Relaxed crystal structures

ScBeSi (I41md), relaxed in r2SCAN:
{"group": "I4_1md", "cell": {"a": 3.732, "c": 13.045}, "sites": [["Sc", "4a", 0, 0, 0], ["Be", "4a", 0, 0, 0.4177], ["Si", "4a", 0, 0, 0.5837]]}

ScBe2Si2 (P-3m1), relaxed in r2SCAN:
{"group": "P-3m1", "cell": {"a": 3.839, "c": 5.872}, "sites": [["Sc", "1a", 0, 0, 0], ["Be", "2d", "1/3", "2/3", 0.7007], ["Si", "2d", "1/3", "2/3", 0.2883]]}

ZrBe2Si2 (P-3m1), no spin, relaxed in r2SCAN:
{"group": "P-3m1", "cell": {"a": 3.799, "c": 5.898}, "sites": [["Zr", "1a", 0, 0, 0], ["Be", "2d", "1/3", "2/3", 0.6985], ["Si", "2d", "1/3", "2/3", 0.2902]]}

ScBe2Si2 (I4/mmm), relaxed in r2SCAN:
{"group": "I4/mmm", "cell": {"a": 3.711, "c": 9.868}, "sites": [["Sc", "2a", 0, 0, 0], ["Be", "4d", 0, 0.5, 0.25], ["Si", "4e", 0, 0, 0.3824]]}

YBe2Si2 (I4/mmm), no spin, relaxed in r2SCAN:
{"group": "I4/mmm", "cell": {"a": 3.873, "c": 9.85}, "sites": [["Y", "2a", 0, 0, 0], ["Be", "4d", 0, 0.5, 0.25], ["Si", "4e", 0, 0, 0.3771]]}

Sc2CrBe3 (R-3m), relaxed in r2SCAN:
{"group": "R-3m", "cell": {"a": 4.948, "c": 12.081}, "sites": [["Sc", "6c", 0, 0, 0.3747], ["Be", "9d", 0.5, 0, 0.5], ["Cr", "3a", 0, 0, 0]]}

Sc2CrBe3 (R-3m), no spin, relaxed in r2SCAN:
{"group": "R-3m", "cell": {"a": 4.861, "c": 11.823}, "sites": [["Sc", "6c", 0, 0, 0.3726], ["Be", "9d", 0.5, 0, 0.5], ["Cr", "3a", 0, 0, 0]]}

ScBeSi (P-6m2), relaxed in r2SCAN:
{"group": "P-6m2", "cell": {"a": 3.757, "c": 3.706}, "sites": [["Sc", "1a", 0, 0, 0], ["Be", "1d", "1/3", "2/3", 0.5], ["Si", "1f", "2/3", "1/3", 0.5]]}
